Relaxed structures from a DFT study of these cases:
- an O vacancy near the interface of amorphous Al2O3 on amorphous InGa3Zn2O8
- an O vacancy with added 2 H near the interface of amorphous Al2O3 on amorphous InGa3Zn2O8

They can include metastable forms and reference structures, such as a clean host or a free molecule. Learned potentials proposed many of the starting structures, and made any amorphous part.

A periodic cell (Al52Ga30H2In10O157Zn20), relaxed in HSE06:
271
Lattice="11 0 0 0 11 0 0 0 25.3497" pbc="T T T"
Ga 8.383 3.961 0.249
O 7.882 9.376 0.232
O 0.297 9.922 0.289
In 2.555 3.903 0.384
Zn 7.534 0.316 0.702
Zn 3.614 0.688 0.657
O 5.636 7.194 0.717
Ga 5.558 5.246 0.95
Ga 9.597 9.103 0.935
Ga 3.445 7.335 0.98
O 3.701 5.469 1.117
O 5.81 3.196 1.2
O 8.95 5.51 1.18
In 10.983 6.209 1.246
O 1.525 7.73 1.184
O 8.982 2.879 1.628
O 0.352 1.018 1.742
O 2.988 2.315 1.654
Zn 10.93 2.902 1.657
O 3.285 10.14 1.737
Zn 1.447 9.7 1.899
O 6.272 0.359 2.191
O 8.976 10.558 2.15
O 0.729 4.501 2.348
O 9.871 7.813 2.331
Ga 6.038 2.103 2.618
O 3.932 7.828 2.738
O 5.985 5.512 2.791
Zn 8.314 6.414 2.82
Ga 10.287 0.409 3.124
O 7.245 8.003 3.118
Zn 8.666 3.674 3.315
Ga 5.608 7.29 3.303
Ga 2.812 2.036 3.432
Ga 3.846 9.9 3.447
In 7.273 10.011 3.464
O 0.361 9.857 3.586
O 4.636 2.55 3.851
Zn 4.755 4.582 3.9
O 0.934 6.746 3.89
O 7.258 2.441 3.957
Ga 10.701 8.102 3.963
O 2.86 0.381 4.122
Ga 1.239 4.838 4.079
O 9.972 1.828 4.298
Zn 2.792 7.15 4.273
O 8.652 5.228 4.369
O 5.404 9.778 4.392
O 1.744 2.966 4.554
O 3.083 5.22 4.67
O 2.93 8.937 4.979
O 8.568 10.67 4.973
O 5.098 7.224 5.12
Zn 1.591 10.374 5.101
Ga 8.267 1.507 5.231
Ga 5.428 2.453 5.569
O 5.851 4.254 5.632
O 9.967 7.999 5.609
O 0.477 4.687 5.808
Zn 10.639 2.912 5.865
Ga 4.577 8.852 5.943
O 6.597 1.174 6.151
In 7.743 4.952 6.277
Zn 4.732 5.87 6.379
O 8.719 2.821 6.536
In 2.387 3.833 6.497
Zn 10.667 6.314 6.572
O 3.985 2.418 6.734
In 9.024 9.535 6.693
O 0.533 10.288 6.653
O 4.453 10.442 6.975
O 6.984 9.158 7.173
O 0.884 2.466 7.443
O 1.297 7.034 7.388
Ga 6.223 10.807 7.364
O 9.146 5.693 7.54
O 6.239 6.025 7.627
O 3.582 5.053 7.719
O 4.133 8.029 7.723
Ga 0.822 8.725 7.689
Zn 1.398 0.58 7.768
O 8.76 0.181 8.128
Ga 4.351 1.881 8.447
O 10.079 8.735 8.359
In 7.938 2.144 8.503
Ga 3.764 9.762 8.634
O 6.02 1.115 8.719
Zn 2.783 6.666 8.669
In 6.076 7.823 8.719
O 3.041 0.718 8.893
O 7 3.949 8.913
Ga 5.321 4.803 8.873
O 1.953 9.483 8.877
Ga 0.236 2.7 9.19
Zn 8.721 5.001 9.276
O 0.152 0.841 9.649
O 9.53 3.16 9.591
O 5.357 9.652 9.615
O 4.359 3.261 9.654
Ga 9.472 7.868 9.812
O 1.416 3.898 9.905
O 4.758 6.28 9.905
O 7.693 7.509 9.947
Ga 9.489 10.951 9.854
Zn 1.79 0.015 10.356
O 9.902 6.215 10.482
Zn 6.195 0.169 10.569
O 8.103 0.983 10.59
O 1.956 6.83 10.555
Ga 2.918 3.247 10.798
O 9.818 9.414 10.928
In 0.621 5.343 11.307
O 2.833 9.762 11.315
O 2.259 1.694 11.562
Zn 7.82 6.461 11.577
Ga 4.359 6.154 11.694
In 9.005 2.63 11.798
Ga 2.179 8.172 11.793
O 7.954 4.442 11.93
O 3.335 4.587 11.986
O 5.209 0.813 12.119
O 10.757 3.633 12.283
O 6.019 6.144 12.439
Zn 3.513 0.09 12.525
O 10.175 0.95 12.744
Ga 9.959 8.948 12.739
O 3.567 7.438 12.829
Ga 0.929 1.48 12.929
O 8.468 7.81 12.923
O 0.639 8.158 12.927
Al 6.8 4.753 13.182
Ga 6.049 1.77 13.404
O 1.025 5.544 13.38
O 7.86 1.856 13.451
O 5.581 3.534 13.471
O 1.881 0.012 13.574
Zn 3.716 4.053 13.763
Al 0.116 4.128 14.038
O 6.981 10.263 13.991
Ga 8.9 0.485 14.143
H 9.757 5.456 14.098
Ga 7.257 8.462 14.139
O 1.279 2.737 14.157
Al 0.784 6.999 14.312
O 9.732 9.831 14.348
Al 3.823 7.519 14.635
O 7.354 5.538 14.688
H 9.775 3.393 14.825
O 4.216 5.719 14.976
O 5.77 7.654 15.014
O 3.459 9.309 15.055
O 5.528 1.403 15.192
Al 2.098 10.524 15.218
Al 8.968 6.258 15.329
O 2.202 6.942 15.303
O 10.453 7.345 15.397
O 3.289 3.491 15.59
Al 6.53 10.991 15.551
Al 5.85 5.795 15.678
O 8.199 8.141 15.829
O 0.874 4.413 15.881
Al 2.566 5.241 15.908
O 8.212 0.373 15.973
Al 1.554 2.557 15.957
Al 10.061 8.987 15.974
O 2.465 1.014 16.082
O 0.744 9.727 16.055
Al 4.815 2.752 16.204
O 10.877 1.95 16.494
O 5.894 4.127 16.47
O 5.81 9.775 16.524
Al 9.946 3.494 16.551
O 9.072 5.136 16.716
Al 4.144 9.328 16.701
Al 6.571 8.142 16.788
O 8.237 2.862 17.062
O 4.293 7.668 17.144
O 6.733 6.356 17.18
Al 7.459 4.439 17.3
Al 8.186 1.213 17.54
O 2.712 5.383 17.647
O 3.026 10.206 17.608
O 4.493 1.976 17.703
Al 1.276 9.664 17.77
O 1.839 2.687 17.877
Al 2.867 1.065 17.952
O 10.296 9.127 18.064
Al 3.038 7.033 18.212
O 6.7 0.585 18.278
O 10.483 3.577 18.337
O 1.562 8.01 18.257
Al 0.106 1.835 18.381
Al 1.364 4.388 18.433
O 7.035 8.533 18.444
O 1.089 0.244 18.573
O 9.521 0.822 18.582
O 0.283 5.783 18.618
Al 7.414 6.811 18.915
O 7.691 4.829 19.037
Al 9.64 5.09 19.035
Al 10.909 7.466 18.959
O 9.157 6.881 19.065
Al 5.328 1.559 19.224
Al 6.55 10.065 19.373
Al 9.602 10.244 19.359
O 3.611 0.913 19.675
O 4.911 9.363 19.687
O 3.612 6.83 19.846
O 6.137 2.947 20.131
O 6.125 6.459 20.093
O 0.64 1.931 20.197
O 2.011 4.323 20.152
O 8.115 10.027 20.234
Al 1.109 0.199 20.456
Al 6.291 4.725 20.531
O 5.96 0.498 20.61
O 2.227 9.774 20.593
O 9.915 4.764 20.747
O 0.337 7.519 20.689
Al 5.075 7.844 20.678
Al 3.904 10.444 20.685
O 10.596 10.317 20.77
Al 3.085 5.54 20.898
Al 1.419 3.045 21.25
O 4.518 4.618 21.409
Al 6.739 1.861 21.483
Al 0.195 5.865 21.581
Al 1.86 8.191 21.55
O 6.395 8.575 21.677
O 3.728 8.274 21.896
Al 7.745 9.579 21.908
O 8.399 2.375 22.01
O 7.318 4.904 22.046
O 1.943 6.308 21.994
O 2.815 2.463 22.244
Al 9.002 4.244 22.191
O 1.129 0.444 22.258
O 0.546 3.995 22.422
O 4.061 10.966 22.468
Al 10.763 10.204 22.587
Al 4.267 3.383 22.651
O 9.237 9.079 22.731
O 5.76 2.459 22.843
O 9.939 6.068 22.822
O 7.251 0.101 22.874
Al 2.607 0.839 23.024
O 0.948 8.87 23.051
Al 6.678 5.797 23.447
O 5.111 6.436 23.42
Al 8.562 1.362 23.482
Al 4.323 7.957 23.496
Al 5.512 10.832 23.518
Al 9.359 7.504 23.567
O 10.074 0.498 23.876
O 9.351 3.817 23.98
O 7.689 7.13 24.048
Al 0.115 4 24.087
O 5.483 9.181 24.17
O 4.147 3.493 24.408
O 2.985 8.046 24.643
O 2.179 0.572 24.677
Al 5.803 2.608 24.768
O 6.715 4.605 24.831
Al 1.152 8.418 24.79
O 5.208 0.881 24.901
O 7.617 1.921 24.878
O 0.998 5.176 25.032
O 10.367 7.736 25.007
O 0.591 2.619 25.08
Al 6.674 8.206 25.066
Al 0.473 0.774 25.221

A periodic cell (Al52Ga30In10O158Zn20), relaxed in r2SCAN:
270
Lattice="11 0 0 0 11 0 0 0 25.3497" pbc="T T T"
O 7.881 9.344 0.215
Ga 8.368 3.917 0.299
O 0.321 9.894 0.305
In 2.569 3.858 0.396
Zn 7.523 0.27 0.628
Zn 3.656 0.63 0.675
O 5.637 7.17 0.697
Ga 5.568 5.21 0.942
Ga 9.606 9.077 0.93
Ga 3.457 7.31 1.019
O 3.71 5.436 1.143
O 8.979 5.477 1.145
O 5.855 3.156 1.181
O 1.539 7.711 1.21
In 0.015 6.183 1.255
O 9.018 2.818 1.633
O 3.043 2.257 1.663
Zn 10.967 2.868 1.69
O 3.316 10.074 1.741
O 0.396 0.989 1.769
Zn 1.465 9.676 1.929
O 6.281 0.323 2.148
O 9.002 10.535 2.129
O 0.794 4.465 2.329
O 9.882 7.779 2.331
Ga 6.051 2.064 2.61
O 6.016 5.48 2.79
Zn 8.329 6.368 2.791
O 3.953 7.782 2.787
Ga 10.304 0.369 3.145
O 7.276 7.964 3.112
Zn 8.724 3.597 3.341
Ga 5.641 7.255 3.346
Ga 2.83 1.99 3.445
In 7.301 9.99 3.438
Ga 3.866 9.848 3.468
O 0.384 9.818 3.611
O 4.659 2.516 3.857
Zn 4.779 4.551 3.901
O 0.966 6.715 3.881
O 7.273 2.391 3.961
Ga 10.712 8.058 3.971
O 2.86 0.327 4.134
Ga 1.273 4.808 4.078
O 9.989 1.832 4.286
O 8.713 5.193 4.325
Zn 2.81 7.125 4.341
O 5.442 9.755 4.395
O 1.757 2.937 4.557
O 3.117 5.197 4.68
O 8.635 10.641 4.945
O 2.978 8.904 5.044
Zn 1.611 10.322 5.149
Ga 8.296 1.471 5.248
O 5.176 7.203 5.175
Ga 5.488 2.42 5.566
O 5.898 4.237 5.627
O 9.997 7.949 5.628
O 0.508 4.68 5.814
Zn 10.687 2.895 5.857
Ga 4.66 8.844 5.988
O 6.646 1.132 6.173
In 7.793 4.965 6.241
Zn 4.788 5.837 6.413
O 8.753 2.83 6.519
In 2.426 3.839 6.522
Zn 10.713 6.289 6.614
O 4.029 2.417 6.718
In 9.06 9.507 6.692
O 0.507 10.256 6.678
O 4.532 10.437 6.998
O 7.024 9.114 7.21
O 0.927 2.443 7.428
O 9.166 5.694 7.533
O 1.323 7.019 7.452
Ga 6.305 10.789 7.461
O 3.619 5.068 7.742
O 6.281 5.998 7.677
Zn 1.433 0.558 7.756
O 4.186 8.032 7.798
Ga 0.803 8.7 7.76
O 8.741 0.2 8.107
Ga 4.386 1.901 8.438
O 10.049 8.747 8.431
In 7.997 2.215 8.501
O 6.075 1.179 8.738
Zn 2.852 6.678 8.703
Ga 3.811 9.774 8.66
In 6.126 7.801 8.814
O 3.09 0.711 8.865
O 1.973 9.501 8.883
Ga 5.4 4.81 8.957
O 7.082 3.985 9.097
Ga 0.327 2.742 9.191
Zn 8.713 5.126 9.323
O 9.614 3.216 9.56
O 5.458 9.725 9.611
O 0.192 0.867 9.659
O 4.441 3.272 9.659
O 1.565 3.957 9.807
Ga 9.523 10.958 9.805
Ga 9.431 7.884 9.926
O 4.792 6.272 9.982
O 7.698 7.306 10.082
Zn 1.829 0.015 10.338
O 10.023 6.229 10.394
Zn 6.237 0.278 10.579
O 8.169 1.018 10.606
O 2.092 6.868 10.635
Ga 3.01 3.309 10.809
O 9.82 9.477 10.937
In 0.692 5.391 11.224
O 2.926 9.796 11.289
O 2.409 1.694 11.461
In 9.13 2.641 11.709
Ga 4.283 6.214 11.765
Zn 7.694 6.363 11.894
Ga 2.136 8.28 11.87
O 0.042 3.529 12.083
O 3.455 4.521 12.124
O 5.32 0.94 12.179
O 8.16 4.444 12.185
Zn 3.601 0.163 12.492
O 5.892 6.285 12.626
O 10.281 1.099 12.805
Ga 1.056 1.598 12.774
Ga 9.876 9.163 12.791
O 3.472 7.504 12.896
O 8.317 8.103 12.9
O 0.586 8.342 13.001
O 0.61 5.72 13.332
O 1.918 0.07 13.482
Ga 6.343 1.234 13.661
O 7.984 2.101 13.666
Zn 4.125 3.895 13.834
Al 7.885 4.05 13.917
Al 0.232 4.094 13.862
O 1.487 2.821 14.032
O 6.05 4.004 14.173
Ga 7.211 8.75 14.223
O 6.674 10.484 14.289
Al 5.934 5.865 14.361
Al 0.617 7.122 14.372
O 9.648 10.059 14.367
O 9.609 3.967 14.537
Ga 9.51 1.01 14.589
O 7.709 5.768 14.673
Al 3.724 7.555 14.698
O 4.181 5.762 14.882
O 5.756 7.702 14.929
O 3.35 9.319 15.113
Al 2.002 10.524 15.127
O 2.088 6.9 15.289
O 5.559 1.495 15.358
O 10.219 7.428 15.405
O 3.346 3.461 15.639
Al 1.555 2.531 15.84
O 0.874 4.349 15.818
Al 2.616 5.203 15.826
O 10.647 1.968 15.888
Al 8.633 6.623 15.932
O 8.385 0.4 16.038
O 8.058 8.419 15.96
Al 9.886 9.159 15.965
O 0.649 9.732 15.985
Al 6.563 0.157 16.081
O 2.346 0.96 16.067
Al 9.978 3.736 16.329
Al 4.774 2.719 16.446
O 8.266 3.102 16.73
O 5.69 9.783 16.677
Al 6.25 8.036 16.847
Al 4.021 9.411 16.763
O 9.2 5.302 16.956
O 6.983 6.38 17.145
O 4.251 7.695 17.108
O 5.762 3.802 17.33
Al 8.349 1.515 17.392
Al 7.321 4.527 17.354
O 2.659 5.358 17.577
Al 1.107 9.653 17.724
O 2.856 10.181 17.702
O 6.755 0.955 17.807
O 1.646 2.608 17.791
O 4.272 1.741 17.86
Al 2.657 0.988 18.036
O 10.207 9.213 18.034
Al 2.95 7.012 18.143
O 10.456 3.55 18.173
O 1.46 7.993 18.201
Al 1.338 4.371 18.372
O 0.856 0.243 18.517
O 6.832 8.451 18.519
O 9.454 1.028 18.616
Al 0.036 1.905 18.582
O 0.297 5.768 18.678
Al 9.607 5.109 18.907
Al 5.653 1.736 18.959
Al 7.401 6.809 18.963
Al 10.874 7.464 19.001
O 7.707 4.841 19.095
O 9.143 6.942 19.094
Al 9.584 10.389 19.318
O 4.646 9.273 19.641
Al 6.382 9.756 19.684
O 3.535 6.744 19.769
O 2.904 0.831 19.904
O 2.029 4.194 20.078
O 6.072 6.407 20.118
O 6.288 2.884 20.176
O 8.081 10.156 20.158
O 5.807 0.478 20.263
O 0.489 1.934 20.288
Al 1.185 0.191 20.43
Al 6.331 4.668 20.506
Al 4.918 7.745 20.594
O 2.095 9.582 20.616
Al 3.704 10.412 20.613
O 9.908 4.739 20.651
O 0.254 7.476 20.742
Al 3.068 5.432 20.825
O 10.566 10.373 20.753
Al 1.437 2.982 21.252
O 6.391 8.726 21.309
O 4.519 4.552 21.362
Al 6.747 1.664 21.506
Al 0.151 5.793 21.529
Al 1.805 8.085 21.573
Al 7.787 9.63 21.844
O 1.908 6.184 21.93
O 3.701 8.107 21.911
O 8.43 2.347 21.976
O 7.348 4.869 22.035
Al 9.018 4.184 22.081
O 1.152 0.399 22.262
O 2.8 2.471 22.319
O 0.484 3.925 22.385
O 4.029 10.902 22.399
O 7.056 0.095 22.633
Al 10.78 10.204 22.551
Al 4.285 3.367 22.651
O 9.223 9.074 22.716
O 5.755 2.409 22.819
O 9.921 5.952 22.845
Al 2.622 0.814 23.023
O 0.916 8.812 23.069
Al 6.717 5.741 23.433
O 5.137 6.346 23.415
Al 9.386 7.466 23.533
Al 4.301 7.839 23.506
Al 5.465 10.76 23.451
Al 8.866 1.767 23.596
O 10.131 0.552 23.919
O 9.379 3.59 23.975
O 7.695 7.122 23.981
O 5.516 9.085 24.046
Al 0.152 3.984 24.072
O 4.193 3.476 24.424
O 2.222 0.53 24.689
Al 5.809 2.531 24.737
O 2.989 7.996 24.661
O 6.77 4.59 24.834
Al 1.155 8.393 24.805
O 5.217 0.795 24.868
O 7.617 1.887 24.856
O 1.017 5.18 25.002
O 10.362 7.704 25.002
Al 6.684 8.169 25.034
O 0.658 2.615 25.1
Al 0.524 0.746 25.245
